Relaxed point defects in ReTe2 (P-1)

Each is one defect in a periodic cell, named by the atoms that it adds and removes. Nearby atoms may have rearranged, and its site needn't be the most stable one. Unless it was free, the lattice is the bulk crystal's, which may come from another functional.

Re in place of one Te atom (Re17Te31, charge -2, atomic moments summing to 0.9 μB), loosely relaxed in r2SCAN+rVV10:
48
Lattice="1.7903 -7.8823 -7.2727 -8.8252 -1.6177 -7.0136 8.7445 4.6636 -7.0186" pbc="T T T"
Te 0.942 -5.948 -16.359
Te -2.719 -5.626 -16.062
Te 0.738 0.617 -15.935
Te -0.828 -2.788 -15.709
Te 2.547 -2.595 -15.511
Re 6.24 -3.06 -15.433
Re -5.933 -7.624 -14.273
Re -0.638 -5.259 -14.343
Re 2.356 -5.097 -14.288
Re -2.916 -7.482 -14.243
Re 4.683 -1.412 -14.163
Re 2.824 1.003 -14.237
Re -2.42 -1.371 -14.109
Re 0.576 -1.194 -14.077
Te -2.586 -3.873 -12.901
Te 4.441 -3.871 -12.89
Te 0.886 2.413 -12.8
Te 0.76 -3.653 -12.725
Te 7.873 -3.622 -12.685
Te -0.846 -7.091 -12.501
Te 2.663 -0.81 -12.374
Te -4.478 -6.793 -12.218
Te -0.99 -0.498 -12.063
Te 6.045 -0.481 -12.081
Te 2.691 -4.341 -9.302
Te -4.32 -4.445 -9.218
Te 6.151 1.987 -9.145
Te -0.943 -4.07 -8.968
Te 2.542 2.402 -8.851
Te 0.932 -1.162 -8.656
Te 0.675 -7.256 -8.628
Te -6.125 -1.202 -8.582
Te -2.749 -0.998 -8.394
Te 4.292 -0.941 -8.435
Re 1.186 -3.603 -7.273
Re -2.91 -3.521 -7.171
Re 4.147 -3.482 -7.241
Re -1.24 -5.908 -7.137
Re 4.663 2.734 -7.052
Re 7.612 2.796 -7.095
Re -0.666 0.26 -7.047
Re 2.327 0.435 -7.014
Te -0.803 -2.261 -5.841
Te 2.563 -2.003 -5.658
Te -4.514 -2.056 -5.605
Te 0.949 -5.447 -5.455
Te 4.416 0.782 -5.258
Te 0.778 1.099 -4.985

Te in place of one Re atom (Re15Te33, charge +1), relaxed in r2SCAN+rVV10:
48
Lattice="1.7903 -7.8823 -7.2727 -8.8252 -1.6177 -7.0136 8.7445 4.6636 -7.0186" pbc="T T T"
Te 0.955 -5.928 -16.38
Te -2.56 -5.454 -16.066
Te 0.776 0.589 -15.911
Te 6.194 -2.822 -15.791
Te -0.782 -2.749 -15.672
Te 2.54 -2.574 -15.486
Re -0.478 -5.15 -14.328
Re 2.397 -5.083 -14.317
Re -5.975 -7.656 -14.202
Re 4.629 -1.355 -14.177
Re 2.866 1.015 -14.168
Re -2.417 -1.365 -14.082
Te -3.291 -7.491 -14.014
Re 0.615 -1.165 -14.024
Te 4.489 -3.875 -12.963
Te -2.543 -3.898 -12.871
Te 7.827 -3.655 -12.813
Te 0.852 -3.607 -12.67
Te 0.903 2.418 -12.739
Te -0.714 -6.908 -12.433
Te 2.701 -0.801 -12.336
Te 6.108 -0.54 -12.127
Te -0.98 -0.484 -12.037
Te -4.855 -6.602 -11.883
Te -4.342 -4.329 -9.19
Te 2.719 -4.331 -9.242
Te 6.209 1.906 -9.133
Te -0.935 -4.048 -9.01
Te 2.554 2.233 -8.864
Te -6.311 -1.383 -8.77
Te 0.81 -7.267 -8.573
Te 0.945 -1.165 -8.618
Te -2.678 -1.119 -8.503
Te 4.32 -0.982 -8.4
Re 1.127 -3.623 -7.262
Re -1.162 -5.871 -7.18
Re 4.12 -3.456 -7.178
Re -2.906 -3.494 -7.131
Re -0.749 0.274 -7.055
Re 4.629 2.61 -7.141
Re 7.656 2.78 -7.089
Re 2.347 0.434 -7.007
Te -0.823 -2.229 -5.82
Te 2.518 -2.006 -5.639
Te 0.872 -5.467 -5.432
Te -4.438 -2.25 -5.343
Te 4.43 0.803 -5.285
Te 0.768 1.126 -5.014

Te in place of one Re atom (Re15Te33, charge +3), relaxed in r2SCAN+rVV10:
48
Lattice="1.7903 -7.8823 -7.2727 -8.8252 -1.6177 -7.0136 8.7445 4.6636 -7.0186" pbc="T T T"
Te 0.969 -5.918 -16.395
Te -2.53 -5.496 -16.084
Te 0.749 0.602 -15.913
Te 6.179 -2.79 -15.781
Te -0.778 -2.745 -15.687
Te 2.542 -2.574 -15.478
Re -0.468 -5.169 -14.331
Re 2.406 -5.087 -14.323
Re -5.996 -7.645 -14.208
Re 4.612 -1.329 -14.166
Re -2.42 -1.366 -14.102
Re 2.865 1.044 -14.128
Te -3.303 -7.545 -14.004
Re 0.604 -1.167 -14.038
Te 4.486 -3.87 -12.979
Te -2.529 -3.912 -12.914
Te 7.822 -3.638 -12.826
Te 0.853 -3.616 -12.68
Te 0.878 2.424 -12.716
Te -0.707 -6.936 -12.443
Te 2.671 -0.811 -12.327
Te 6.102 -0.556 -12.115
Te -0.989 -0.504 -12.042
Te -4.878 -6.603 -11.865
Te 2.742 -4.328 -9.261
Te -4.35 -4.291 -9.161
Te 6.198 1.92 -9.136
Te -0.936 -4.031 -9.007
Te 2.563 2.223 -8.869
Te -6.383 -1.397 -8.748
Te 0.796 -7.261 -8.553
Te 0.969 -1.158 -8.63
Te -2.647 -1.093 -8.488
Te 4.333 -1 -8.386
Re 1.138 -3.627 -7.284
Re -1.169 -5.84 -7.179
Re 4.182 -3.522 -7.186
Re -2.918 -3.457 -7.108
Re -0.735 0.28 -7.07
Re 4.629 2.616 -7.137
Re 7.652 2.776 -7.079
Re 2.356 0.43 -7.008
Te -0.81 -2.227 -5.828
Te 2.552 -2.018 -5.66
Te 0.864 -5.443 -5.425
Te -4.448 -2.28 -5.32
Te 4.44 0.813 -5.28
Te 0.78 1.125 -5.018

Te in place of one Re atom (Re15Te33, charge -1, atomic moments summing to 1.7 μB), relaxed in r2SCAN+rVV10:
48
Lattice="1.7903 -7.8823 -7.2727 -8.8252 -1.6177 -7.0136 8.7445 4.6636 -7.0186" pbc="T T T"
Te 0.965 -5.941 -16.371
Te -2.599 -5.497 -16.118
Te 0.774 0.585 -15.893
Te 6.182 -2.824 -15.769
Te -0.804 -2.772 -15.694
Te 2.52 -2.581 -15.474
Re -0.478 -5.14 -14.342
Re 2.398 -5.088 -14.299
Re -6.004 -7.666 -14.204
Re 2.849 0.983 -14.157
Te -3.293 -7.513 -14.067
Re -2.428 -1.375 -14.092
Re 4.612 -1.37 -14.149
Re 0.591 -1.189 -14.024
Te -2.551 -3.91 -12.889
Te 4.483 -3.889 -12.945
Te 7.823 -3.671 -12.789
Te 0.895 2.398 -12.746
Te 0.838 -3.634 -12.649
Te -0.728 -6.926 -12.425
Te 2.669 -0.826 -12.324
Te 6.092 -0.548 -12.101
Te -0.996 -0.501 -12.039
Te -4.844 -6.617 -11.894
Te -4.347 -4.344 -9.166
Te 2.694 -4.345 -9.233
Te 6.194 1.901 -9.134
Te -0.951 -4.056 -8.972
Te 2.548 2.242 -8.856
Te -6.331 -1.386 -8.784
Te 0.789 -7.274 -8.566
Te 0.933 -1.173 -8.608
Te -2.675 -1.099 -8.476
Te 4.308 -0.992 -8.411
Re 1.124 -3.627 -7.241
Re 4.106 -3.468 -7.182
Re -1.17 -5.887 -7.148
Re -2.896 -3.519 -7.117
Re 4.627 2.609 -7.129
Re 7.637 2.769 -7.088
Re -0.699 0.274 -7.037
Re 2.356 0.426 -7.01
Te -0.823 -2.234 -5.806
Te 2.522 -2.011 -5.634
Te 0.879 -5.471 -5.412
Te -4.453 -2.247 -5.366
Te 4.432 0.785 -5.288
Te 0.779 1.114 -5.003

Te in place of one Re atom (Re15Te33, charge -3), relaxed in r2SCAN+rVV10:
48
Lattice="1.7903 -7.8823 -7.2727 -8.8252 -1.6177 -7.0136 8.7445 4.6636 -7.0186" pbc="T T T"
Te 0.968 -5.954 -16.38
Te -2.633 -5.516 -16.134
Te 0.773 0.589 -15.889
Te 6.179 -2.822 -15.758
Te -0.806 -2.778 -15.701
Te 2.509 -2.576 -15.465
Re -0.469 -5.119 -14.364
Re 2.384 -5.089 -14.292
Re -6.017 -7.66 -14.209
Re 2.839 0.967 -14.157
Te -3.256 -7.551 -14.125
Re -2.426 -1.373 -14.096
Re 4.606 -1.375 -14.134
Re 0.583 -1.192 -14.021
Te -2.549 -3.914 -12.909
Te 4.472 -3.892 -12.937
Te 7.823 -3.671 -12.778
Te 0.894 2.394 -12.76
Te 0.823 -3.646 -12.647
Te -0.706 -6.936 -12.427
Te 2.658 -0.832 -12.315
Te 6.086 -0.547 -12.085
Te -0.999 -0.497 -12.037
Te -4.808 -6.633 -11.923
Te -4.345 -4.343 -9.154
Te 2.69 -4.347 -9.236
Te 6.187 1.903 -9.135
Te -0.96 -4.049 -8.949
Te 2.546 2.262 -8.858
Te -6.355 -1.386 -8.811
Te 0.779 -7.268 -8.563
Te 0.947 -1.17 -8.609
Te -2.692 -1.056 -8.427
Te 4.307 -0.985 -8.416
Re 1.134 -3.623 -7.233
Re 4.087 -3.462 -7.184
Re -1.17 -5.893 -7.127
Re -2.885 -3.535 -7.112
Re 4.629 2.613 -7.122
Re 7.629 2.774 -7.09
Re -0.644 0.268 -7.04
Re 2.373 0.43 -7.008
Te -0.815 -2.236 -5.814
Te 2.527 -2.004 -5.625
Te 0.895 -5.463 -5.396
Te -4.458 -2.235 -5.393
Te 4.438 0.777 -5.287
Te 0.776 1.121 -4.994

Te in place of one Re atom (Re15Te33, charge +2, atomic moments summing to 0.8 μB), relaxed in r2SCAN+rVV10:
48
Lattice="1.7903 -7.8823 -7.2727 -8.8252 -1.6177 -7.0136 8.7445 4.6636 -7.0186" pbc="T T T"
Te 0.965 -5.924 -16.386
Te -2.542 -5.472 -16.074
Te 0.757 0.594 -15.914
Te 6.19 -2.807 -15.785
Te -0.784 -2.747 -15.681
Te 2.539 -2.573 -15.485
Re -0.467 -5.153 -14.328
Re 2.406 -5.084 -14.319
Re -5.986 -7.653 -14.204
Re 4.622 -1.343 -14.173
Re 2.865 1.03 -14.151
Re -2.423 -1.367 -14.09
Te -3.298 -7.518 -14.015
Re 0.607 -1.164 -14.032
Te 4.487 -3.87 -12.964
Te -2.533 -3.902 -12.887
Te 7.825 -3.646 -12.817
Te 0.856 -3.608 -12.674
Te 0.887 2.419 -12.729
Te -0.714 -6.919 -12.444
Te 2.685 -0.809 -12.336
Te 6.103 -0.547 -12.124
Te -0.987 -0.491 -12.041
Te -4.864 -6.61 -11.872
Te -4.347 -4.313 -9.178
Te 2.733 -4.328 -9.247
Te 6.198 1.91 -9.134
Te -0.932 -4.039 -9.008
Te 2.56 2.225 -8.866
Te -6.343 -1.391 -8.758
Te 0.803 -7.265 -8.569
Te 0.955 -1.162 -8.624
Te -2.659 -1.106 -8.501
Te 4.325 -0.996 -8.396
Re 1.133 -3.623 -7.27
Re -1.161 -5.855 -7.178
Re 4.154 -3.491 -7.176
Re -2.913 -3.474 -7.124
Re -0.742 0.278 -7.06
Re 4.626 2.615 -7.137
Re 7.65 2.779 -7.087
Re 2.352 0.43 -7.006
Te -0.816 -2.228 -5.822
Te 2.537 -2.011 -5.647
Te 0.869 -5.455 -5.425
Te -4.448 -2.271 -5.337
Te 4.433 0.812 -5.279
Te 0.774 1.126 -5.015

Te in place of one Re atom (Re15Te33, charge -2, atomic moments summing to 0.9 μB), relaxed in r2SCAN+rVV10:
48
Lattice="1.7903 -7.8823 -7.2727 -8.8252 -1.6177 -7.0136 8.7445 4.6636 -7.0186" pbc="T T T"
Te 0.974 -5.944 -16.368
Te -2.609 -5.497 -16.121
Te 0.77 0.59 -15.885
Te 6.18 -2.819 -15.763
Te -0.807 -2.773 -15.692
Te 2.513 -2.572 -15.471
Re -0.477 -5.148 -14.341
Re 2.403 -5.082 -14.294
Re -6.025 -7.657 -14.208
Re 2.843 0.974 -14.156
Te -3.299 -7.559 -14.121
Re -2.429 -1.373 -14.089
Re 4.608 -1.372 -14.138
Re 0.584 -1.187 -14.016
Te -2.551 -3.917 -12.895
Te 4.48 -3.883 -12.932
Te 7.821 -3.671 -12.777
Te 0.891 2.396 -12.763
Te 0.833 -3.631 -12.651
Te -0.718 -6.956 -12.455
Te 2.663 -0.827 -12.317
Te 6.091 -0.553 -12.089
Te -1.002 -0.489 -12.031
Te -4.817 -6.627 -11.919
Te -4.344 -4.34 -9.158
Te 2.687 -4.346 -9.24
Te 6.182 1.902 -9.131
Te -0.959 -4.051 -8.953
Te 2.55 2.248 -8.853
Te -6.364 -1.384 -8.823
Te 0.776 -7.27 -8.57
Te 0.948 -1.175 -8.612
Te -2.693 -1.058 -8.434
Te 4.309 -0.988 -8.414
Re 1.134 -3.625 -7.237
Re 4.093 -3.467 -7.188
Re -1.169 -5.894 -7.133
Re -2.882 -3.539 -7.115
Re 4.623 2.614 -7.119
Re 7.625 2.774 -7.089
Re -0.642 0.267 -7.046
Re 2.371 0.428 -7.009
Te -0.814 -2.237 -5.816
Te 2.527 -2.012 -5.629
Te 0.886 -5.461 -5.398
Te -4.446 -2.25 -5.384
Te 4.436 0.784 -5.281
Te 0.791 1.124 -5.001
